Relaxed crystal structures

Ti4CN3 (R-3m), relaxed in r2SCAN+rVV10:
{"group": "R-3m", "cell": {"a": 3.003, "c": 29.469}, "sites": [["Ti", "6c", 0, 0, 0.1257], ["Ti", "6c", 0, 0, 0.3748], ["C", "3a", 0, 0, 0], ["N", "3b", 0, 0, 0.5], ["N", "6c", 0, 0, 0.2488]]}

AlZr4N3 (P63/mmc), relaxed in r2SCAN+rVV10:
{"group": "P6_3/mmc", "cell": {"a": 3.232, "c": 25.003}, "sites": [["Al", "2c", "1/3", "2/3", 0.25], ["Zr", "4e", 0, 0, 0.1572], ["Zr", "4f", "1/3", "2/3", 0.0547], ["N", "2a", 0, 0, 0], ["N", "4f", "1/3", "2/3", 0.6053]]}

Zr4BN3 (Pm-3m), relaxed in r2SCAN+rVV10:
{"group": "Pm-3m", "cell": {"a": 4.648}, "sites": [["Zr", "1a", 0, 0, 0], ["Zr", "3c", 0, 0.5, 0.5], ["B", "1b", 0.5, 0.5, 0.5], ["N", "3d", 0.5, 0, 0]]}

Zr4BN3 (R-3m), relaxed in r2SCAN+rVV10:
{"group": "R-3m", "cell": {"a": 3.29, "c": 32.338}, "sites": [["Zr", "6c", 0, 0, 0.1263], ["Zr", "6c", 0, 0, 0.3766], ["B", "3a", 0, 0, 0], ["N", "3b", 0, 0, 0.5], ["N", "6c", 0, 0, 0.2466]]}

Zr4BN3 (I4/mmm), relaxed in r2SCAN+rVV10:
{"group": "I4/mmm", "cell": {"a": 4.64, "c": 9.338}, "sites": [["Zr", "4c", 0, 0.5, 0], ["Zr", "4e", 0, 0, 0.2519], ["B", "2a", 0, 0, 0], ["N", "2b", 0, 0, 0.5], ["N", "4d", 0, 0.5, 0.25]]}

La4N3F (Cmmm), relaxed in r2SCAN+rVV10:
{"group": "Cmmm", "cell": {"a": 7.479, "b": 10.456, "c": 3.702}, "sites": [["La", "4g", 0.2644, 0, 0], ["La", "4j", 0, 0.2549, 0.5], ["N", "2c", 0.5, 0, 0.5], ["N", "4e", 0.25, 0.25, 0], ["F", "2d", 0, 0, 0.5]]}

Hf4BN3 (Pm-3m), relaxed in r2SCAN+rVV10:
{"group": "Pm-3m", "cell": {"a": 4.581}, "sites": [["Hf", "1a", 0, 0, 0], ["Hf", "3c", 0, 0.5, 0.5], ["B", "1b", 0.5, 0.5, 0.5], ["N", "3d", 0.5, 0, 0]]}

Zr4BN3 (Cmcm), relaxed in r2SCAN+rVV10:
{"group": "Cmcm", "cell": {"a": 3.297, "b": 37.365, "c": 3.212}, "sites": [["Zr", "4c", 0, 0.0371, 0.25], ["Zr", "4c", 0, 0.1573, 0.25], ["Zr", "4c", 0, 0.2798, 0.25], ["Zr", "4c", 0, 0.4033, 0.25], ["B", "4c", 0, 0.4882, 0.25], ["N", "4c", 0, 0.0981, 0.25], ["N", "4c", 0, 0.2186, 0.25], ["N", "4c", 0, 0.342, 0.25]]}
